Relaxed structures from a DFT study of AlMeCl2 adsorbed on hydroxylated monoclinic HfO2(-111), with 2.3 terminal OH and 2.3 bridging OH per nm²

They can include metastable forms and reference structures, such as a clean host or a free molecule. Learned potentials proposed many of the starting structures, and made any amorphous part.

A slab (AlCCl2H15Hf36O78), relaxed in r2SCAN+rVV10 with the first 45 atoms held:
133
Lattice="11.8704 0 0 -4.9449 11.0328 0 0 0 32" pbc="T T F"
H 5.751 0.775 5.004
H 0.148 4.439 5
H 6.411 8.122 5.001
O 6.536 0.742 5.556
O 0.933 4.409 5.553
O 7.196 8.091 5.554
H 7.313 2.317 5.789
H 1.708 5.995 5.787
H -3.897 9.674 5.787
O 7.827 3.063 6.194
O 2.221 6.74 6.193
O -3.384 10.418 6.194
O 10.59 0.437 6.717
O 4.985 4.115 6.717
O -0.62 7.793 6.717
O 4.18 0.523 6.891
O -1.425 4.201 6.891
O 4.84 7.878 6.891
O 1.743 1.992 7.309
Hf 9.5 2.307 7.263
O 8.008 5.67 7.308
Hf 3.895 5.984 7.263
O 2.403 9.348 7.307
Hf -1.71 9.662 7.263
Hf 6.26 0.164 7.485
O 8.253 0.694 7.528
Hf 3.756 2.563 7.468
Hf 0.655 3.841 7.484
O 2.648 4.372 7.528
Hf -1.849 6.241 7.467
Hf 6.92 7.519 7.484
O -2.957 8.05 7.527
Hf 4.416 9.918 7.467
Hf 0.508 0.409 7.787
Hf 6.774 4.087 7.787
Hf 1.168 7.764 7.787
O 5.817 2.115 8.188
O 0.213 5.793 8.187
O 6.478 9.47 8.187
O -0.555 2.245 8.378
O 5.71 5.923 8.378
O 0.104 9.6 8.378
O 8.502 3.201 8.729
O 2.897 6.879 8.728
O -2.708 10.556 8.728
O 3.707 2.765 9.437
O -1.908 6.439 9.427
O 4.35 10.126 9.436
O 6.629 0.163 9.811
O 1.001 3.818 9.79
O 7.271 7.499 9.784
O 0.2 0.308 9.942
O 6.476 3.963 9.948
O 0.87 7.662 9.938
Hf 5.494 1.976 10.297
Hf -0.112 5.654 10.289
Hf 6.138 9.341 10.31
Hf 5.998 5.953 10.537
Hf 0.396 9.643 10.543
O 4.224 0.418 10.6
Hf -0.278 2.28 10.591
O -1.384 4.092 10.618
O 4.881 7.758 10.603
O 9.613 1.678 10.688
O 4.023 5.347 10.668
Hf 2.907 7.162 10.749
O -1.579 9.047 10.672
Hf -2.705 10.858 10.744
Hf 8.526 3.496 10.752
Hf 8.396 0.089 11.024
Hf 2.752 3.796 10.979
Hf -2.85 7.489 10.961
O 1.759 1.806 11.348
O 8.043 5.466 11.35
O 2.436 9.145 11.372
O 1.623 5.619 11.488
O -3.974 9.318 11.484
O 7.241 1.95 11.578
O -1.053 6.696 11.825
O 4.551 2.978 11.861
O 5.194 10.319 11.862
O -0.334 2.521 12.632
O 5.984 6.213 12.562
O 0.398 9.932 12.575
O 3.195 7.15 12.895
O -2.381 10.876 12.898
O 8.837 3.519 12.951
O -3.196 7.376 13.039
O 2.433 3.669 13.074
O 3.131 11.026 13.17
Hf 1.449 1.68 13.481
Hf 7.736 5.383 13.487
Hf 2.133 9.001 13.497
Hf 7.583 1.972 13.735
O 5.633 1.398 13.837
Hf 4.482 3.21 13.819
O -0.01 5.095 13.763
Hf 1.987 5.591 13.816
Hf -1.113 6.941 13.776
O 6.244 8.726 13.763
Hf -3.626 9.294 13.782
O 0.242 0.083 13.885
Hf 5.159 10.486 13.935
O 6.514 3.778 13.979
Hf 4.991 7.108 14.037
O 0.905 7.448 13.964
Hf -0.611 10.826 14.034
Hf -1.259 3.577 14.168
O 4.073 5.223 14.416
O -1.558 8.942 14.399
O 3.27 1.652 14.549
O -2.353 5.453 14.483
O 9.551 1.627 14.643
O 3.882 8.896 14.559
O 0.503 2.678 15.055
O 6.693 6.385 15.087
O 1.035 9.967 15.102
H 7.199 7.134 15.491
H 0.977 3.367 15.573
O 1.724 5.067 15.747
O 7.948 8.743 15.725
H 1.536 10.549 15.694
O 5.369 10.787 16.035
Cl 7.257 1.522 16.341
H 2.49 5.073 16.325
H -3.135 8.691 16.274
Al 9.6 1.357 16.542
Cl 10.113 3.636 16.695
H 5.739 10.171 16.671
C 9.716 1.081 18.481
H 9.309 0.11 18.785
H 10.758 1.111 18.819
H 9.183 1.85 19.045

A slab (AlCCl2H15Hf36O78), relaxed in r2SCAN+rVV10 with the first 45 atoms held:
133
Lattice="11.8704 0 0 -4.9449 11.0328 0 0 0 32" pbc="T T F"
H 5.751 0.775 5.004
H 0.148 4.439 5
H 6.411 8.122 5.001
O 6.536 0.742 5.556
O 0.933 4.409 5.553
O 7.196 8.091 5.554
H 7.313 2.317 5.789
H 1.708 5.995 5.787
H -3.897 9.674 5.787
O 7.827 3.063 6.194
O 2.221 6.74 6.193
O -3.384 10.418 6.194
O 10.59 0.437 6.717
O 4.985 4.115 6.717
O -0.62 7.793 6.717
O 4.18 0.523 6.891
O -1.425 4.201 6.891
O 4.84 7.878 6.891
O 1.743 1.992 7.309
Hf 9.5 2.307 7.263
O 8.008 5.67 7.308
Hf 3.895 5.984 7.263
O 2.403 9.348 7.307
Hf -1.71 9.662 7.263
Hf 6.26 0.164 7.485
O 8.253 0.694 7.528
Hf 3.756 2.563 7.468
Hf 0.655 3.841 7.484
O 2.648 4.372 7.528
Hf -1.849 6.241 7.467
Hf 6.92 7.519 7.484
O -2.957 8.05 7.527
Hf 4.416 9.918 7.467
Hf 0.508 0.409 7.787
Hf 6.774 4.087 7.787
Hf 1.168 7.764 7.787
O 5.817 2.115 8.188
O 0.213 5.793 8.187
O 6.478 9.47 8.187
O -0.555 2.245 8.378
O 5.71 5.923 8.378
O 0.104 9.6 8.378
O 8.502 3.201 8.729
O 2.897 6.879 8.728
O -2.708 10.556 8.728
O 3.696 2.759 9.429
O -1.909 6.451 9.439
O 4.365 10.121 9.434
O 6.605 0.14 9.79
O 1.006 3.823 9.785
O 7.288 7.514 9.803
O 0.21 0.289 9.944
O 6.474 3.984 9.937
O 0.86 7.663 9.943
Hf 5.493 1.976 10.29
Hf -0.123 5.662 10.312
Hf 6.154 9.331 10.291
Hf -0.266 2.276 10.539
Hf 6.001 5.964 10.538
O 4.223 0.412 10.624
O -1.383 4.083 10.605
O 4.884 7.774 10.596
Hf 0.382 9.634 10.592
O 9.63 1.67 10.67
Hf 8.514 3.483 10.749
O 4.027 5.37 10.672
Hf 2.9 7.182 10.745
O -1.597 9.032 10.687
Hf -2.687 10.851 10.752
Hf 8.356 0.118 10.977
Hf 2.757 3.811 10.963
Hf -2.821 7.45 11.017
O 1.777 1.786 11.353
O 8.043 5.466 11.363
O 2.417 9.162 11.353
O 7.23 1.943 11.487
O 1.634 5.641 11.486
O -3.977 9.307 11.555
O 4.558 3.02 11.824
O -1.064 6.65 11.877
O 5.21 10.332 11.855
O -0.28 2.54 12.564
O 6.012 6.271 12.567
O 0.321 9.859 12.638
O 8.803 3.477 12.897
O 3.221 7.201 12.9
O 2.421 3.696 13.037
O -2.371 10.865 12.958
O -3.144 7.352 13.144
O 3.092 11.028 13.071
Hf 1.471 1.703 13.494
Hf 7.742 5.33 13.485
Hf 2.11 9.036 13.491
Hf -3.628 9.319 13.734
O 5.595 1.413 13.758
Hf 7.594 1.92 13.814
Hf 4.495 3.257 13.777
O -0.007 5.05 13.761
Hf 1.988 5.607 13.792
Hf 5.138 10.575 13.809
Hf -1.096 6.824 13.921
O 0.911 7.435 13.932
O 6.283 8.768 13.862
O 0.244 0.104 13.983
Hf -1.263 3.441 14.041
O 6.512 3.779 13.965
Hf 4.995 7.151 14.027
Hf -0.59 10.918 14.172
O 9.675 1.551 14.415
O 4.079 5.271 14.388
O 3.257 1.766 14.487
O 9.496 5.247 14.53
O -1.639 8.928 14.635
O 3.927 9.015 14.553
O 0.427 2.702 15.084
O 6.677 6.335 15.104
O 1.177 10.059 15.054
H 0.949 3.452 15.488
H 7.234 6.971 15.575
H 1.652 10.75 15.568
O 7.324 1.407 15.749
O 1.753 4.941 15.691
O -3.739 8.886 15.843
H 8.088 1.421 16.33
H 2.522 4.907 16.264
H 7.413 9.096 16.445
Cl -0.783 6.912 16.532
Al -2.018 8.837 16.542
Cl -1.149 10.96 16.701
C -2.522 8.713 18.44
H -3.062 7.786 18.66
H -3.155 9.549 18.761
H -1.644 8.722 19.092

A slab (AlCCl2H15Hf36O78), relaxed in r2SCAN+rVV10 with the first 45 atoms held:
133
Lattice="11.8704 0 0 -4.9449 11.0328 0 0 0 32" pbc="T T F"
H 5.751 0.775 5.004
H 0.148 4.439 5
H 6.411 8.122 5.001
O 6.536 0.742 5.556
O 0.933 4.409 5.553
O 7.196 8.091 5.554
H 7.313 2.317 5.789
H 1.708 5.995 5.787
H -3.897 9.674 5.787
O 7.827 3.063 6.194
O 2.221 6.74 6.193
O -3.384 10.418 6.194
O 10.59 0.437 6.717
O 4.985 4.115 6.717
O -0.62 7.793 6.717
O 4.18 0.523 6.891
O -1.425 4.201 6.891
O 4.84 7.878 6.891
O 1.743 1.992 7.309
Hf 9.5 2.307 7.263
O 8.008 5.67 7.308
Hf 3.895 5.984 7.263
O 2.403 9.348 7.307
Hf -1.71 9.662 7.263
Hf 6.26 0.164 7.485
O 8.253 0.694 7.528
Hf 3.756 2.563 7.468
Hf 0.655 3.841 7.484
O 2.648 4.372 7.528
Hf -1.849 6.241 7.467
Hf 6.92 7.519 7.484
O -2.957 8.05 7.527
Hf 4.416 9.918 7.467
Hf 0.508 0.409 7.787
Hf 6.774 4.087 7.787
Hf 1.168 7.764 7.787
O 5.817 2.115 8.188
O 0.213 5.793 8.187
O 6.478 9.47 8.187
O -0.555 2.245 8.378
O 5.71 5.923 8.378
O 0.104 9.6 8.378
O 8.502 3.201 8.729
O 2.897 6.879 8.728
O -2.708 10.556 8.728
O 3.696 2.76 9.429
O -1.908 6.447 9.439
O 4.364 10.121 9.434
O 6.607 0.142 9.791
O 1.006 3.825 9.786
O 7.285 7.513 9.802
O 0.21 0.291 9.943
O 6.472 3.981 9.935
O 0.86 7.66 9.944
Hf 5.494 1.977 10.291
Hf -0.121 5.661 10.311
Hf 6.151 9.332 10.291
Hf -0.266 2.276 10.542
Hf 5.999 5.961 10.54
O 4.223 0.413 10.619
O -1.382 4.084 10.61
O 4.884 7.772 10.6
Hf 0.383 9.634 10.591
O 9.63 1.671 10.672
Hf 8.513 3.483 10.75
O 4.024 5.367 10.672
Hf 2.901 7.18 10.746
O -1.596 9.032 10.69
Hf -2.685 10.855 10.75
Hf 8.357 0.118 10.98
Hf 2.757 3.807 10.966
Hf -2.825 7.448 11.01
O 1.776 1.79 11.351
O 8.038 5.463 11.357
O 2.422 9.159 11.35
O 7.232 1.945 11.491
O 1.632 5.638 11.49
O -3.975 9.309 11.546
O 4.555 3.016 11.828
O -1.066 6.652 11.879
O 5.212 10.337 11.854
O -0.278 2.535 12.568
O 6.003 6.254 12.569
O 0.336 9.868 12.629
O 8.805 3.488 12.904
O 3.213 7.199 12.903
O 2.421 3.687 13.045
O -2.376 10.881 12.95
O -3.168 7.334 13.126
O 3.092 11.025 13.073
Hf 1.475 1.7 13.499
Hf 7.741 5.332 13.488
Hf 2.11 9.035 13.492
Hf -3.633 9.316 13.708
O 5.595 1.408 13.757
Hf 7.594 1.919 13.817
Hf 4.497 3.25 13.784
O -0.007 5.05 13.76
Hf 1.99 5.606 13.787
O 6.279 8.762 13.84
Hf 5.138 10.573 13.812
Hf -1.108 6.836 13.911
O 0.246 0.097 13.989
Hf -1.262 3.444 14.041
O 6.512 3.774 13.97
Hf 4.996 7.148 14.029
O 0.907 7.434 13.966
Hf -0.593 10.909 14.168
O 9.674 1.553 14.412
O 4.071 5.265 14.39
O 3.26 1.757 14.508
O -1.61 8.906 14.51
O 9.501 5.264 14.553
O 3.928 9.011 14.551
O 0.426 2.701 15.089
O 6.67 6.332 15.099
O 1.177 10.057 15.054
H 0.944 3.444 15.5
H 7.229 6.966 15.575
H 1.653 10.756 15.559
O 7.319 1.391 15.746
O 1.732 4.982 15.703
O -3.691 8.782 15.785
H -0.181 6.358 15.968
H 8.07 1.412 16.344
H 2.495 4.96 16.285
Al -1.962 8.642 16.413
H 7.548 8.985 16.484
C -0.89 6.95 16.567
Cl -1.213 10.787 16.684
H -1.507 6.228 17.103
H -0.197 7.362 17.316
Cl -2.731 8.542 18.494

A slab (H12Hf36O78), relaxed in r2SCAN+rVV10 with the first 45 atoms held:
126
Lattice="11.8704 0 0 -4.9449 11.0328 0 0 0 28" pbc="T T F"
H 5.751 0.775 5.004
H 0.148 4.439 5
H 6.411 8.122 5.001
O 6.536 0.742 5.556
O 0.933 4.409 5.553
O 7.196 8.091 5.554
H 7.313 2.317 5.789
H 1.708 5.995 5.787
H -3.897 9.674 5.787
O 7.827 3.063 6.194
O 2.221 6.74 6.193
O -3.384 10.418 6.194
O 10.59 0.437 6.717
O 4.985 4.115 6.717
O -0.62 7.793 6.717
O 4.18 0.523 6.891
O -1.425 4.201 6.891
O 4.84 7.878 6.891
O 1.743 1.992 7.309
Hf 9.5 2.307 7.263
O 8.008 5.67 7.308
Hf 3.895 5.984 7.263
O 2.403 9.348 7.307
Hf -1.71 9.662 7.263
Hf 6.26 0.164 7.485
O 8.253 0.694 7.528
Hf 3.756 2.563 7.468
Hf 0.655 3.841 7.484
O 2.648 4.372 7.528
Hf -1.849 6.241 7.467
Hf 6.92 7.519 7.484
O -2.957 8.05 7.527
Hf 4.416 9.918 7.467
Hf 0.508 0.409 7.787
Hf 6.774 4.087 7.787
Hf 1.168 7.764 7.787
O 5.817 2.115 8.188
O 0.213 5.793 8.187
O 6.478 9.47 8.187
O -0.555 2.245 8.378
O 5.71 5.923 8.378
O 0.104 9.6 8.378
O 8.502 3.201 8.729
O 2.897 6.879 8.728
O -2.708 10.556 8.728
O 3.714 2.774 9.444
O -1.901 6.465 9.428
O 4.351 10.126 9.438
O 6.63 0.167 9.812
O 1.016 3.818 9.791
O 7.269 7.514 9.789
O 0.203 0.307 9.942
O 0.864 7.661 9.94
O 6.474 3.966 9.951
Hf 5.493 1.97 10.288
Hf -0.109 5.663 10.29
Hf 6.126 9.352 10.342
Hf 6 5.966 10.542
Hf 0.402 9.653 10.544
O 4.216 0.42 10.57
Hf -0.276 2.277 10.556
O -1.382 4.099 10.564
O 4.872 7.753 10.596
O 9.611 1.694 10.702
Hf 8.529 3.53 10.727
O 4.028 5.331 10.693
O -1.568 9.05 10.704
Hf 2.906 7.155 10.752
Hf -2.701 10.857 10.753
Hf 8.434 0.066 11.044
Hf 2.756 3.783 10.996
Hf -2.853 7.49 10.973
O 8.034 5.506 11.325
O 1.754 1.804 11.361
O 2.418 9.136 11.364
O 1.622 5.611 11.495
O -3.965 9.314 11.503
O 7.239 1.951 11.562
O -1.073 6.669 11.842
O 4.565 2.917 11.914
O 5.185 10.309 11.885
O -0.322 2.564 12.589
O 5.99 6.234 12.571
O 0.422 10.046 12.581
O 8.824 3.61 12.85
O 3.197 7.149 12.89
O -2.374 10.898 12.915
O 2.429 3.672 13.089
O -3.181 7.364 13.082
O 3.082 11.012 13.179
Hf 1.456 1.696 13.497
Hf 7.742 5.41 13.489
Hf 2.144 9.008 13.488
Hf 7.598 1.997 13.604
O -0.025 5.088 13.76
Hf 1.974 5.6 13.801
Hf -1.12 6.904 13.8
O 6.241 8.755 13.788
Hf -3.648 9.321 13.783
O 0.239 0.128 13.875
Hf 4.502 3.234 13.868
O 0.883 7.452 13.926
O 6.537 3.804 13.978
Hf 4.997 7.158 14.045
Hf -1.29 3.501 14.064
Hf 5.132 10.576 14.136
Hf -0.599 10.829 14.07
O 5.716 1.44 14.181
O 4.066 5.228 14.43
O -1.538 8.957 14.396
O 9.423 1.745 14.509
O 3.267 1.665 14.552
O -2.354 5.366 14.58
O 3.841 8.885 14.568
O 0.399 2.719 15.09
O 6.689 6.402 15.102
O 1.034 9.917 15.137
H 0.908 3.452 15.519
H 7.191 7.144 15.515
O 1.689 5.054 15.737
O -3.886 8.808 15.746
H 1.563 10.419 15.763
O 5.505 10.544 16.043
H 2.469 5.037 16.298
H -3.074 8.761 16.258
H 6.263 10.089 16.426

The free adsorbate (AlCCl2H3), relaxed in r2SCAN+rVV10:
7
AlCCl2H3
Al -0.252 0.394 -0.834
C 0.274 -0.41 0.833
H 0.022 -1.472 0.861
H -0.259 0.064 1.662
H 1.341 -0.296 1.022
Cl 0.89 1.884 -1.745
Cl -2.017 -0.164 -1.798
